Relaxed structures: Pbcn Mo2C(010) on Fm-3m Li3Sb(111)

3 cells of Mo2C(010) on 4 of Li3Sb(111), with [100] along [1-10]; the film is strained by +2.3% and −2.3% in the plane and +0.2% along its normal. The learned potential PET-MAD placed the film on the substrate, for up to three pairs of terminations. DFT then relaxed up to 6 Å on each side of the interface, with the rest of the substrate held and the rest of the film rigid, and the same atoms of each slab alone.

The interface (24 C, 72 Li, 48 Mo and 24 Sb atoms), relaxed in r2SCAN+rVV10:
168
Lattice="-2.3072 3.9962 0 -13.8431 -7.9923 0 0 0 48" pbc="T T F"
Li -9.243 -0.013 7.265
Li -2.321 3.983 7.265
Li -13.699 -2.586 7.689
Li -6.778 1.411 7.689
Li -9.403 -2.771 7.797
Li -2.482 1.225 7.797
Sb -13.917 -5.374 8.417
Sb -6.995 -1.378 8.417
Sb -11.485 -1.308 8.676
Sb -4.563 2.688 8.676
Li -11.575 -4.027 9.301
Li -4.654 -0.03 9.301
Li -16.14 -3.992 9.703
Li -9.218 0.005 9.703
Li -9.323 -2.723 10.504
Li -2.402 1.273 10.504
Li -13.735 -2.619 10.555
Li -6.813 1.377 10.555
Li -13.855 -5.342 11.366
Li -6.934 -1.346 11.366
Li -11.513 -1.322 11.465
Li -4.592 2.674 11.465
Sb -11.536 -3.996 12.372
Sb -6.922 -3.996 12.372
Sb -4.614 0 12.372
Sb 0 0 12.372
Li -11.536 -6.66 13.314
Li -9.229 -2.664 13.314
Li -4.614 -2.664 13.314
Li -2.307 1.332 13.314
Li -13.843 -5.328 14.256
Li -9.229 -5.328 14.256
Li -6.921 -1.332 14.256
Li -2.307 -1.332 14.256
Li -11.536 -3.996 15.198
Li -6.922 -3.996 15.198
Li -4.614 0 15.198
Li 0 0 15.198
Sb -11.536 -6.66 16.14
Sb -9.229 -2.664 16.14
Sb -4.614 -2.664 16.14
Sb -2.307 1.332 16.14
Li -13.843 -5.328 17.082
Li -9.229 -5.328 17.082
Li -6.921 -1.332 17.082
Li -2.307 -1.332 17.082
Li -11.536 -3.996 18.023
Li -6.922 -3.996 18.023
Li -4.614 0 18.023
Li 0 0 18.023
Li -11.536 -6.66 18.965
Li -9.229 -2.664 18.965
Li -4.614 -2.664 18.965
Li -2.307 1.332 18.965
Sb -13.843 -5.328 19.907
Sb -9.229 -5.328 19.907
Sb -6.921 -1.332 19.907
Sb -2.307 -1.332 19.907
Li -11.536 -3.996 20.849
Li -6.922 -3.996 20.849
Li -4.614 0 20.849
Li 0 0 20.849
Li -11.536 -6.66 21.791
Li -9.229 -2.664 21.791
Li -4.614 -2.664 21.791
Li -2.307 1.332 21.791
Li -13.843 -5.328 22.733
Li -9.229 -5.328 22.733
Li -6.921 -1.332 22.733
Li -2.307 -1.332 22.733
Sb -11.524 -4.045 23.509
Sb -6.968 -3.899 23.702
Sb -2.269 3.884 23.669
Sb -4.659 0.041 23.777
Li -13.763 -2.735 24.501
Li -9.438 -2.559 24.52
Li -2.232 1.204 24.562
Li -4.691 -2.58 24.706
Li -4.369 2.59 25.473
Li -7.327 -1.157 25.593
Li -9.445 -5.046 25.748
Li -13.717 -6.168 25.75
Li -11.812 -3.84 26.131
Li -7.191 -3.743 26.522
Li -4.721 -0.117 26.609
Li -15.521 -4.589 27.121
Sb -9.779 -2.383 27.246
Sb -11.427 -6.274 27.295
Sb -1.815 0.551 27.378
Sb -7.13 1.046 27.709
Li -7.696 -1.385 28.528
Li -12.233 -3.852 28.642
Li -8.664 -4.275 28.675
Li -3.574 -1.021 28.668
Li -13.505 -6.551 28.765
Li -3.544 1.805 28.762
C -12.961 -5.144 30.128
C -8.143 -2.658 30.067
C -3.678 0.22 30.145
Mo -10.155 -2.406 30.227
Mo -10.922 -5.513 30.255
Mo -6.155 -2.827 30.309
Mo -1.618 0.036 30.309
Mo -5.691 0.37 30.276
Mo -14.949 -4.892 30.405
Mo -8.412 -4.17 31.536
C -10.523 -3.935 31.528
Mo -13.045 -6.668 31.638
Mo -12.636 -3.652 31.581
Mo -3.811 -1.371 31.565
C -5.926 -1.218 31.559
Mo -8.046 -1.071 31.56
C -1.346 1.504 31.65
Mo -3.471 1.712 31.603
C -9.387 -0.569 33.126
Mo -10.758 -5.274 33.194
Mo -14.928 -5.113 33.24
C -13.991 -3.201 33.164
Mo -6.154 -2.623 33.19
Mo -10.319 -2.513 33.173
Mo -1.578 0.088 33.233
Mo -5.717 0.186 33.183
C -4.809 2.141 33.16
Mo -8.445 -3.986 34.636
Mo -12.619 -3.769 34.647
C -11.688 -1.877 34.641
Mo -3.869 -1.311 34.639
Mo -8.02 -1.119 34.635
C -7.089 0.779 34.644
Mo -3.418 1.564 34.648
Mo -13.073 -6.626 34.65
C -2.486 3.464 34.655
Mo -10.752 -5.349 36.2
C -12.856 -5.206 36.191
Mo -14.961 -5.057 36.205
Mo -6.138 -2.685 36.2
C -8.242 -2.542 36.191
Mo -10.346 -2.393 36.205
Mo -1.523 -0.021 36.2
C -3.627 0.122 36.191
Mo -5.732 0.272 36.205
Mo -13.034 -6.676 37.662
Mo -8.419 -4.012 37.662
C -10.548 -3.875 37.662
Mo -12.678 -3.736 37.668
Mo -3.805 -1.347 37.662
C -5.934 -1.211 37.662
Mo -8.064 -1.072 37.668
C -1.319 1.453 37.662
Mo -3.45 1.592 37.668
Mo -10.809 -5.257 39.245
Mo -14.896 -5.152 39.243
Mo -6.195 -2.593 39.245
Mo -10.282 -2.487 39.243
Mo -1.581 0.071 39.245
Mo -5.667 0.177 39.243
C -14.009 -3.205 39.269
C -9.395 -0.541 39.269
C -4.78 2.123 39.269
Mo -13.251 -6.691 40.469
Mo -8.636 -4.026 40.469
Mo -12.456 -3.715 40.468
Mo -4.022 -1.362 40.469
Mo -7.842 -1.051 40.468
Mo -3.227 1.613 40.468
C -11.697 -1.875 40.791
C -7.083 0.789 40.791
C -2.469 3.453 40.791

The strained slab of Pbcn Mo2C(010) alone (24 C and 48 Mo atoms), relaxed in r2SCAN+rVV10:
72
Lattice="-2.3072 3.9962 0 -13.8431 -7.9923 0 0 0 24" pbc="T T F"
C -12.855 -5.208 6.657
C -8.241 -2.544 6.657
C -3.626 0.12 6.657
Mo -10.866 -5.485 6.947
Mo -14.844 -4.932 6.947
Mo -6.252 -2.821 6.948
Mo -10.23 -2.268 6.947
Mo -1.637 -0.157 6.947
Mo -5.615 0.396 6.947
Mo -13.034 -6.746 8.147
Mo -8.419 -4.082 8.147
C -10.548 -3.877 8.134
Mo -12.677 -3.672 8.148
Mo -3.805 -1.418 8.147
C -5.934 -1.212 8.134
Mo -8.063 -1.008 8.149
C -1.319 1.451 8.134
Mo -3.448 1.656 8.148
C -14.009 -3.211 9.724
C -9.395 -0.547 9.724
C -4.78 2.118 9.724
Mo -10.76 -5.256 9.765
Mo -14.951 -5.161 9.765
Mo -6.146 -2.592 9.765
Mo -10.337 -2.497 9.765
Mo -1.532 0.073 9.765
Mo -5.722 0.167 9.765
Mo -13.073 -6.642 11.218
Mo -8.458 -3.978 11.218
Mo -12.638 -3.775 11.219
C -11.701 -1.879 11.22
Mo -3.844 -1.313 11.218
Mo -8.024 -1.111 11.219
C -7.087 0.785 11.22
Mo -3.409 1.553 11.219
C -2.473 3.45 11.22
Mo -10.751 -5.353 12.772
C -12.856 -5.21 12.762
Mo -14.96 -5.06 12.777
Mo -6.137 -2.688 12.772
C -8.241 -2.546 12.762
Mo -10.346 -2.396 12.777
Mo -1.523 -0.024 12.772
C -3.627 0.119 12.762
Mo -5.731 0.268 12.777
Mo -13.033 -6.679 14.234
Mo -8.419 -4.015 14.234
C -10.547 -3.879 14.234
Mo -12.678 -3.739 14.24
Mo -3.804 -1.351 14.234
C -5.933 -1.215 14.234
Mo -8.063 -1.075 14.24
C -1.319 1.449 14.234
Mo -3.449 1.589 14.24
Mo -10.809 -5.261 15.817
Mo -14.895 -5.155 15.814
C -14.008 -3.209 15.84
Mo -6.194 -2.597 15.817
Mo -10.281 -2.491 15.814
C -9.394 -0.544 15.84
Mo -1.58 0.067 15.817
Mo -5.667 0.173 15.814
C -4.779 2.12 15.84
Mo -13.25 -6.694 17.041
Mo -8.636 -4.03 17.041
Mo -12.455 -3.719 17.039
Mo -4.021 -1.366 17.041
Mo -7.841 -1.055 17.039
Mo -3.227 1.609 17.039
C -11.697 -1.878 17.363
C -7.082 0.786 17.363
C -2.468 3.45 17.363

The strained slab of Pbcn Mo2C(010) alone (24 C and 48 Mo atoms), relaxed in r2SCAN+rVV10:
72
Lattice="-2.3072 3.9962 0 -13.8431 -7.9923 0 0 0 24" pbc="T T F"
C -11.804 -2.138 6.637
C -7.19 0.526 6.636
C -2.575 3.19 6.636
Mo -13.016 -7.135 6.802
Mo -8.402 -4.471 6.801
Mo -12.898 -3.803 6.802
Mo -3.788 -1.806 6.802
Mo -8.283 -1.139 6.802
Mo -3.669 1.525 6.801
C -12.957 -5.469 8.122
C -8.342 -2.805 8.122
C -3.728 -0.141 8.122
Mo -10.867 -5.661 8.287
Mo -15.047 -5.276 8.287
Mo -6.253 -2.997 8.287
Mo -10.432 -2.612 8.287
Mo -1.638 -0.333 8.287
Mo -5.818 0.052 8.286
Mo -13.161 -6.957 9.689
Mo -8.547 -4.293 9.689
C -10.65 -4.136 9.721
Mo -12.753 -3.98 9.69
Mo -3.933 -1.629 9.689
C -6.036 -1.472 9.721
Mo -8.138 -1.316 9.69
C -1.421 1.192 9.721
Mo -3.524 1.348 9.69
Mo -10.871 -5.574 11.254
Mo -15.044 -5.363 11.254
C -14.111 -3.471 11.253
Mo -6.257 -2.909 11.254
Mo -10.43 -2.699 11.254
C -9.496 -0.806 11.253
Mo -1.642 -0.245 11.254
Mo -5.815 -0.035 11.254
C -4.882 1.858 11.253
Mo -13.186 -6.905 12.736
Mo -8.571 -4.241 12.736
Mo -12.728 -4.032 12.737
C -11.804 -2.138 12.743
Mo -3.957 -1.577 12.736
Mo -8.114 -1.368 12.737
C -7.19 0.526 12.743
Mo -3.499 1.296 12.737
C -2.575 3.19 12.743
Mo -10.86 -5.605 14.276
C -12.958 -5.469 14.26
Mo -15.056 -5.327 14.28
Mo -6.246 -2.941 14.276
C -8.344 -2.805 14.26
Mo -10.441 -2.663 14.28
Mo -1.632 -0.277 14.276
C -3.729 -0.141 14.26
Mo -5.827 0.001 14.28
Mo -13.167 -6.947 15.753
Mo -8.553 -4.283 15.753
C -10.651 -4.139 15.801
Mo -12.748 -3.99 15.755
Mo -3.939 -1.619 15.753
C -6.036 -1.475 15.801
Mo -8.133 -1.326 15.755
C -1.422 1.189 15.801
Mo -3.519 1.338 15.755
Mo -10.777 -5.769 17.121
Mo -15.139 -5.169 17.119
Mo -6.162 -3.105 17.121
Mo -10.524 -2.504 17.119
Mo -1.548 -0.441 17.121
Mo -5.91 0.16 17.119
C -14.112 -3.47 17.361
C -9.497 -0.806 17.361
C -4.883 1.858 17.361
